Relaxed structures: TiN(001) on Ta-ended TaN(10−11) (tungsten carbide structure)

The metal film is strained to fit the substrate, and the learned potential PET-MAD placed it. DFT then relaxed the substrate's upper half and the film's two nearest planes, with the rest of the film rigid.

The substrate's slab alone (40 N and 40 Ta atoms), relaxed in r2SCAN+rVV10:
80
Lattice="-5.153 -2.7372 0 7.1015 -13.6862 0 0 0 27.622" pbc="T T F"
N 3.953 -14.056 5.5
N 0.889 -11.319 5.5
N 4.998 -11.319 5.5
N 1.934 -8.582 5.5
N -1.13 -5.844 5.5
N 2.979 -5.844 5.5
N -4.193 -3.107 5.5
N -0.085 -3.107 5.5
Ta 2.081 -14.909 5.764
Ta 3.126 -12.172 5.764
Ta 0.063 -9.435 5.764
Ta 4.171 -9.435 5.764
Ta -3.001 -6.698 5.764
Ta 1.107 -6.698 5.764
Ta -1.957 -3.961 5.764
Ta -0.912 -1.223 5.764
N 2.05 -13.329 7.324
N 6.159 -13.329 7.324
N -1.013 -10.591 7.324
N 3.095 -10.591 7.324
N 0.032 -7.854 7.324
N -3.032 -5.117 7.324
N 1.076 -5.117 7.324
N -1.988 -2.38 7.324
Ta 4.098 -14.109 7.636
Ta 1.035 -11.372 7.636
Ta 5.143 -11.372 7.636
Ta -2.029 -8.635 7.636
Ta 2.079 -8.635 7.636
Ta -0.984 -5.898 7.636
Ta -4.048 -3.161 7.636
Ta 0.06 -3.16 7.636
N 3.099 -15.294 9.235
N 0.035 -12.557 9.235
N 4.144 -12.557 9.235
N 1.08 -9.82 9.235
N -1.984 -7.083 9.235
N 2.125 -7.083 9.235
N -0.939 -4.346 9.235
N 0.106 -1.608 9.235
Ta 2.089 -13.341 9.552
Ta 6.198 -13.341 9.552
Ta -0.974 -10.604 9.552
Ta 3.134 -10.604 9.552
Ta 0.071 -7.867 9.552
Ta -2.993 -5.13 9.552
Ta 1.115 -5.13 9.552
Ta -1.949 -2.392 9.552
N 1.096 -14.529 11.167
N 5.204 -14.529 11.167
N 2.14 -11.792 11.167
N -0.923 -9.055 11.167
N 3.185 -9.055 11.167
N 0.121 -6.318 11.167
N -2.942 -3.58 11.167
N 1.166 -3.58 11.167
Ta 3.139 -15.309 11.458
Ta 0.076 -12.572 11.458
Ta 4.184 -12.572 11.458
Ta 1.12 -9.835 11.458
Ta -1.943 -7.097 11.458
Ta 2.165 -7.097 11.458
Ta -0.899 -4.36 11.458
Ta 0.146 -1.623 11.458
N 3.225 -13.774 12.994
N 0.161 -11.036 12.994
N 4.27 -11.036 12.994
N 1.206 -8.299 12.994
N -1.858 -5.562 12.994
N 2.251 -5.562 12.994
N -4.921 -2.825 12.994
N -0.813 -2.825 12.994
Ta 1.116 -14.537 13.332
Ta 5.224 -14.537 13.332
Ta 2.16 -11.799 13.332
Ta -0.903 -9.062 13.332
Ta 3.205 -9.062 13.332
Ta 0.141 -6.325 13.332
Ta -2.922 -3.588 13.332
Ta 1.186 -3.588 13.332

The strained film alone (40 N and 40 Ti atoms), relaxed in r2SCAN+rVV10:
80
Lattice="-5.153 -2.7372 0 7.1015 -13.6862 0 0 0 27.622" pbc="T T F"
N 2.895 -13.647 15.567
N 5.472 -12.279 15.567
N 1.475 -10.91 15.567
N 4.051 -9.542 15.567
N 0.054 -8.173 15.567
N 2.631 -6.804 15.567
N -1.366 -5.436 15.567
N 1.211 -4.067 15.567
N -2.786 -2.698 15.567
N -0.21 -1.33 15.567
Ti 2.317 -15.7 15.72
Ti 4.893 -14.332 15.72
Ti 0.897 -12.963 15.72
Ti 3.473 -11.595 15.72
Ti -0.524 -10.226 15.72
Ti 2.053 -8.857 15.72
Ti -1.944 -7.489 15.72
Ti 0.633 -6.12 15.72
Ti -3.364 -4.751 15.72
Ti -0.788 -3.383 15.72
N 2.317 -15.7 17.704
N 4.893 -14.332 17.704
Ti 2.895 -13.647 17.723
N 0.897 -12.963 17.704
Ti 5.472 -12.279 17.723
N 3.473 -11.594 17.704
Ti 1.475 -10.91 17.723
N -0.524 -10.226 17.704
Ti 4.051 -9.541 17.723
N 2.053 -8.857 17.704
Ti 0.054 -8.173 17.723
N -1.944 -7.489 17.704
Ti 2.631 -6.804 17.723
N 0.633 -6.12 17.704
Ti -1.366 -5.436 17.723
N -3.364 -4.751 17.704
Ti 1.211 -4.067 17.723
N -0.788 -3.383 17.704
Ti -2.786 -2.698 17.723
Ti -0.21 -1.33 17.723
Ti 2.316 -15.7 19.823
Ti 4.893 -14.332 19.823
N 2.895 -13.648 19.823
Ti 0.896 -12.963 19.823
N 5.471 -12.279 19.823
Ti 3.473 -11.595 19.823
N 1.474 -10.91 19.823
Ti -0.524 -10.226 19.823
N 4.051 -9.542 19.823
Ti 2.052 -8.857 19.823
N 0.054 -8.173 19.823
Ti -1.944 -7.489 19.823
N 2.63 -6.805 19.823
Ti 0.632 -6.12 19.823
N -1.366 -5.436 19.823
Ti -3.365 -4.752 19.823
N 1.21 -4.067 19.823
Ti -0.788 -3.383 19.823
N -2.787 -2.699 19.823
N -0.21 -1.33 19.823
N 2.316 -15.7 21.936
N 4.893 -14.332 21.936
Ti 2.895 -13.648 21.936
N 0.896 -12.963 21.936
Ti 5.471 -12.279 21.936
N 3.473 -11.595 21.936
Ti 1.474 -10.91 21.936
N -0.524 -10.226 21.936
Ti 4.051 -9.542 21.936
N 2.052 -8.857 21.936
Ti 0.054 -8.173 21.936
N -1.944 -7.489 21.936
Ti 2.63 -6.804 21.936
N 0.632 -6.12 21.936
Ti -1.366 -5.436 21.936
N -3.365 -4.752 21.936
Ti 1.21 -4.067 21.936
N -0.788 -3.383 21.936
Ti -2.787 -2.699 21.936
Ti -0.21 -1.33 21.936
